Relaxed structures: P63/mmc C(0001) on P6/mmm ThIr5(0001)

13 cells of C(0001) on 3 of ThIr5(0001), with [2-750] along [1-100]; the film is strained by +3.3% and +3.3% in the plane and +0.4% along its normal. The learned potential PET-MAD placed the film on the substrate, for up to three pairs of terminations. DFT then relaxed up to 6 Å on each side of the interface, with the rest of the substrate held and the rest of the film rigid, and the same atoms of each slab alone.

The interface (C104Ir45Th9), relaxed in r2SCAN+rVV10:
158
Lattice="0 9.1471 0 -7.9216 -4.5735 0 0 0 38.4" pbc="T T F"
Ir -6.631 -2.336 7.419
Ir -3.982 -2.245 7.42
Ir -7.873 0.003 7.419
Ir -2.592 0.002 7.419
Ir -3.99 2.238 7.419
Ir -6.622 2.328 7.42
Ir -1.341 2.328 7.42
Ir -5.233 4.576 7.419
Ir -1.35 6.811 7.419
Ir -2.641 -1.524 9.51
Th -5.275 -0.006 9.529
Ir -7.92 1.521 9.509
Ir -2.639 1.521 9.509
Ir -5.282 3.05 9.51
Ir -0.001 3.05 9.51
Th -7.916 4.567 9.529
Th -2.635 4.567 9.529
Ir -5.28 6.094 9.509
Ir -6.72 -2.49 11.664
Ir -4.078 -2.078 11.667
Ir -7.687 0.003 11.669
Ir -2.406 0.003 11.669
Ir -4.079 2.084 11.664
Ir -6.719 2.495 11.667
Ir -1.438 2.495 11.667
Ir -5.046 4.576 11.669
Ir -1.439 6.657 11.664
Th -5.275 0.003 13.693
Th -2.646 4.568 13.7
Ir -5.369 -3.094 13.847
Ir -5.335 3.054 13.847
Ir -2.582 7.594 13.843
Th -0.018 9.116 13.823
Ir -7.885 -1.653 13.863
Ir -2.558 1.574 13.853
Ir -0.083 6.157 13.859
Ir -4.012 -2.229 15.92
Ir -7.841 -0.02 15.917
Ir -4.007 2.194 15.925
Ir -2.578 -0.013 15.992
Ir -6.646 2.339 16.044
Ir -5.207 4.555 16.007
Ir -6.637 -2.383 16.069
Ir -1.342 2.31 16.066
Ir -1.359 6.803 16.061
Th -5.305 -0.014 17.635
Th -2.625 4.557 17.65
Th -7.917 4.558 17.905
Ir -5.186 2.962 18.249
Ir -7.825 -1.456 18.282
Ir -2.781 -1.478 18.255
Ir -2.727 1.546 18.255
Ir -5.148 6.04 18.264
Ir -0.1 6.007 18.272
C -4.676 -2.475 20.337
C -2.817 -0.729 20.341
C -3.442 1.724 20.333
C -2.021 2.073 20.344
C -5.886 2.465 20.341
C -4.464 2.815 20.331
C -3.222 7.011 20.335
C -7.113 -1.792 20.355
C -5.684 -1.419 20.396
C -5.275 -0.019 20.412
C -3.856 0.327 20.381
C -7.698 0.696 20.351
C -6.283 1.041 20.39
C -1.62 3.496 20.391
C -0.204 3.84 20.354
C -4.047 4.212 20.391
C -2.629 4.556 20.421
C -5.084 5.266 20.351
C -2.217 5.954 20.402
C -0.789 6.328 20.355
C -7.516 -3.209 20.521
C -1.389 -0.365 20.526
C -0.996 1.02 20.523
C -6.908 3.519 20.521
C -6.512 4.903 20.523
C -0.389 7.747 20.52
C -6.096 -2.953 23.704
C -4.675 -2.605 23.699
C -7.112 -1.9 23.704
C -4.266 -1.195 23.698
C -2.844 -0.847 23.702
C -6.703 -0.491 23.7
C -5.282 -0.142 23.701
C -7.72 0.56 23.699
C -2.441 0.564 23.704
C -1.02 0.912 23.711
C -4.877 1.268 23.7
C -3.455 1.618 23.699
C -7.313 1.971 23.704
C -5.893 2.322 23.701
C -0.611 2.321 23.703
C -3.05 3.028 23.697
C -1.628 3.374 23.698
C -5.489 3.733 23.704
C -4.067 4.08 23.697
C -6.506 4.785 23.712
C -1.22 4.784 23.696
C -3.659 5.489 23.697
C -2.237 5.836 23.698
C -1.83 7.246 23.702
C -0.409 7.596 23.709
C -0.004 9.006 23.716
C -7.528 -3.182 27.054
C -4.685 -2.478 27.053
C -7.122 -1.775 27.053
C -5.7 -1.423 27.054
C -2.857 -0.719 27.053
C -1.434 -0.367 27.054
C -5.294 -0.015 27.053
C -3.872 0.336 27.054
C -7.732 0.688 27.053
C -6.309 1.04 27.054
C -1.029 1.04 27.053
C -3.466 1.744 27.053
C -2.044 2.095 27.054
C -5.903 2.447 27.053
C -4.481 2.799 27.054
C -6.918 3.503 27.054
C -1.638 3.503 27.053
C -0.216 3.855 27.054
C -4.075 4.206 27.053
C -2.653 4.558 27.054
C -6.513 4.91 27.053
C -5.09 5.262 27.054
C -2.247 5.965 27.053
C -0.825 6.317 27.054
C -3.262 7.021 27.054
C -0.419 7.724 27.053
C -6.116 -2.838 30.649
C -4.694 -2.486 30.648
C -7.132 -1.783 30.648
C -4.288 -1.079 30.649
C -2.866 -0.727 30.648
C -6.726 -0.375 30.649
C -5.304 -0.024 30.648
C -7.741 0.68 30.648
C -2.46 0.68 30.649
C -1.038 1.032 30.648
C -4.898 1.384 30.649
C -3.476 1.736 30.648
C -7.335 2.087 30.649
C -5.913 2.439 30.648
C -0.632 2.439 30.649
C -3.07 3.143 30.649
C -1.648 3.495 30.648
C -5.507 3.846 30.649
C -4.085 4.198 30.648
C -6.522 4.902 30.648
C -1.241 4.902 30.649
C -3.679 5.606 30.649
C -2.257 5.957 30.648
C -1.851 7.365 30.649
C -0.429 7.716 30.648
C -0.023 9.124 30.649

The strained slab of P63/mmc C(0001) alone (C104), relaxed in r2SCAN+rVV10:
104
Lattice="0 9.1471 0 -7.9216 -4.5735 0 0 0 24" pbc="T T F"
C -7.475 -3.218 6.964
C -4.629 -2.509 6.967
C -7.068 -1.807 6.962
C -5.648 -1.46 6.964
C -2.801 -0.752 6.964
C -1.381 -0.402 6.965
C -5.238 -0.049 6.965
C -3.818 0.299 6.965
C -7.678 0.655 6.957
C -6.255 1.003 6.958
C -0.974 1.009 6.966
C -3.41 1.71 6.964
C -1.991 2.061 6.964
C -5.848 2.416 6.962
C -4.426 2.763 6.962
C -6.866 3.467 6.961
C -1.583 3.471 6.96
C -0.163 3.817 6.961
C -4.016 4.174 6.961
C -2.597 4.523 6.96
C -6.456 4.879 6.965
C -5.034 5.226 6.965
C -2.193 5.934 6.962
C -0.773 6.282 6.961
C -3.208 6.985 6.966
C -0.365 7.694 6.963
C -5.982 -2.938 10.359
C -4.559 -2.588 10.357
C -6.999 -1.886 10.357
C -4.15 -1.178 10.356
C -2.73 -0.831 10.354
C -6.59 -0.477 10.357
C -5.169 -0.129 10.357
C -7.606 0.576 10.357
C -2.325 0.58 10.358
C -0.904 0.93 10.361
C -4.765 1.282 10.358
C -3.343 1.633 10.359
C -7.201 1.987 10.358
C -5.78 2.335 10.358
C -0.497 2.341 10.361
C -2.935 3.044 10.359
C -1.515 3.39 10.359
C -5.373 3.746 10.359
C -3.952 4.095 10.359
C -7.808 4.45 10.362
C -6.388 4.798 10.36
C -1.106 4.8 10.356
C -3.545 5.504 10.358
C -2.123 5.854 10.353
C -1.714 7.264 10.353
C -0.295 7.613 10.357
C -7.443 -3.23 13.762
C -4.6 -2.527 13.762
C -7.038 -1.823 13.762
C -5.615 -1.472 13.762
C -2.772 -0.768 13.762
C -1.35 -0.416 13.762
C -5.21 -0.064 13.762
C -3.787 0.288 13.762
C -7.647 0.639 13.762
C -6.225 0.991 13.762
C -0.944 0.991 13.762
C -3.382 1.695 13.762
C -1.959 2.047 13.762
C -5.819 2.398 13.762
C -4.397 2.75 13.762
C -6.834 3.454 13.762
C -1.553 3.454 13.762
C -0.131 3.806 13.762
C -3.991 4.158 13.762
C -2.568 4.509 13.762
C -6.428 4.861 13.762
C -5.006 5.213 13.762
C -2.163 5.917 13.762
C -0.741 6.268 13.762
C -3.178 6.972 13.762
C -0.335 7.676 13.762
C -6.032 -2.887 17.357
C -4.61 -2.535 17.357
C -7.047 -1.831 17.357
C -4.204 -1.128 17.357
C -2.782 -0.776 17.357
C -6.641 -0.424 17.357
C -5.219 -0.072 17.357
C -7.657 0.631 17.357
C -2.376 0.631 17.357
C -0.954 0.983 17.357
C -4.813 1.335 17.357
C -3.391 1.687 17.357
C -7.25 2.039 17.357
C -5.829 2.39 17.357
C -0.548 2.39 17.357
C -2.985 3.094 17.357
C -1.563 3.446 17.357
C -5.422 3.798 17.357
C -4 4.149 17.357
C -7.86 4.501 17.357
C -6.438 4.853 17.357
C -1.157 4.853 17.357
C -3.594 5.557 17.357
C -2.172 5.908 17.357
C -1.766 7.316 17.357
C -0.344 7.668 17.357

The interface (C104Ir45Th9), relaxed in r2SCAN+rVV10:
158
Lattice="0 9.1471 0 -7.9216 -4.5735 0 0 0 38.4" pbc="T T F"
Ir -5.217 -2.668 7.367
Ir -7.86 -1.907 7.367
Ir -7.858 1.905 7.367
Ir -2.576 1.905 7.367
Ir -5.219 2.666 7.367
Ir -2.579 7.24 7.367
Th -5.274 -0.004 7.742
Th -7.914 4.569 7.742
Th -2.633 4.569 7.742
Ir -2.802 -0.001 9.479
Ir -5.443 4.572 9.479
Ir -0.162 4.572 9.479
Ir -6.463 -2.101 9.633
Ir -6.463 2.098 9.632
Ir -1.181 2.098 9.632
Ir -3.823 2.472 9.633
Ir -3.822 6.671 9.632
Ir -1.182 7.046 9.633
Ir -7.906 -1.452 11.701
Ir -2.625 -1.452 11.701
Ir -7.907 1.447 11.702
Ir -2.626 1.447 11.702
Ir -5.266 3.121 11.701
Ir -5.267 6.02 11.702
Th -5.259 -0.011 11.984
Th -7.899 4.563 11.984
Th -2.618 4.563 11.984
Ir -6.534 -2.213 13.886
Ir -6.529 2.183 13.878
Ir -1.259 2.203 13.867
Ir -3.888 2.374 13.902
Ir -3.904 6.778 13.902
Ir -1.257 6.92 13.903
Ir -2.708 -0.003 13.964
Ir -5.369 4.562 13.959
Ir -0.072 4.563 13.959
Ir -7.918 -1.571 16.032
Ir -5.296 -3.056 16.062
Ir -7.824 1.53 16.059
Ir -2.585 1.605 16.059
Ir -5.271 3.011 16.075
Ir -2.619 7.601 16.058
Th -5.238 -0.017 16.167
Th -7.919 4.551 16.186
Th -2.626 4.6 16.161
Ir -2.693 0.012 18.118
Ir -3.913 6.783 18.145
Ir -1.246 6.903 18.136
Ir -6.516 -2.139 18.173
Ir -6.403 2.008 18.211
Ir -1.19 2.141 18.197
Ir -3.784 2.561 18.186
Ir -5.566 4.545 18.194
Ir -0.154 4.546 18.155
C -6.871 -2.583 20.277
C -6.457 -1.174 20.301
C -7.503 -0.104 20.265
C -2.217 -0.123 20.344
C -7.089 1.317 20.345
C -0.4 1.621 20.298
C -1.416 2.684 20.286
C -1.009 4.123 20.3
C -5.846 5.498 20.343
C -4.042 -1.874 20.362
C -3.263 0.914 20.386
C -5.67 1.635 20.386
C -2.851 2.331 20.359
C -5.263 3.05 20.411
C -3.835 3.401 20.386
C -6.281 4.109 20.37
C -4.414 5.849 20.381
C -1.61 6.565 20.356
C -0.191 6.955 20.372
C -2.623 7.62 20.387
C -5.06 -0.809 20.462
C -0.783 0.226 20.454
C -4.668 0.558 20.49
C -7.717 3.781 20.48
C -3.401 4.807 20.485
C -2.022 5.151 20.459
C -7.18 -4.138 23.694
C -5.356 -2.378 23.687
C -3.934 -2.031 23.692
C -7.79 -1.676 23.68
C -6.369 -1.323 23.686
C -3.526 -0.622 23.697
C -2.104 -0.273 23.69
C -5.964 0.087 23.694
C -4.542 0.431 23.695
C -6.98 1.14 23.697
C -1.697 1.137 23.686
C -0.275 1.488 23.688
C -4.133 1.84 23.698
C -2.712 2.191 23.686
C -6.572 2.549 23.693
C -5.149 2.894 23.687
C -7.589 3.6 23.698
C -2.308 3.601 23.694
C -0.886 3.95 23.684
C -4.744 4.304 23.693
C -3.323 4.654 23.695
C -5.758 5.358 23.694
C -0.479 5.36 23.684
C -2.917 6.064 23.697
C -1.496 6.412 23.692
C -1.088 7.822 23.693
C -6.785 -2.589 27.038
C -3.942 -1.885 27.037
C -6.379 -1.182 27.037
C -4.957 -0.83 27.038
C -7.394 -0.126 27.038
C -2.114 -0.126 27.037
C -0.691 0.226 27.038
C -4.551 0.577 27.037
C -3.129 0.929 27.038
C -6.988 1.281 27.037
C -5.566 1.633 27.038
C -0.285 1.633 27.037
C -2.723 2.336 27.037
C -1.3 2.688 27.038
C -5.16 3.04 27.037
C -3.738 3.392 27.038
C -7.598 3.744 27.037
C -6.175 4.095 27.038
C -0.895 4.095 27.037
C -3.332 4.799 27.037
C -1.91 5.151 27.038
C -5.77 5.503 27.037
C -4.347 5.854 27.038
C -1.504 6.558 27.037
C -0.082 6.91 27.038
C -2.519 7.614 27.038
C -7.201 -4.004 30.633
C -5.373 -2.245 30.633
C -3.951 -1.893 30.633
C -7.81 -1.542 30.633
C -6.389 -1.19 30.633
C -3.545 -0.486 30.633
C -2.123 -0.135 30.633
C -5.982 0.218 30.633
C -4.561 0.569 30.633
C -6.998 1.273 30.633
C -1.717 1.273 30.633
C -0.295 1.625 30.633
C -4.154 1.976 30.633
C -2.732 2.328 30.633
C -6.592 2.68 30.633
C -5.17 3.032 30.633
C -7.607 3.735 30.633
C -2.326 3.736 30.633
C -0.904 4.087 30.633
C -4.764 4.439 30.633
C -3.342 4.791 30.633
C -5.779 5.494 30.633
C -0.498 5.495 30.633
C -2.936 6.198 30.633
C -1.514 6.55 30.633
C -1.108 7.957 30.633
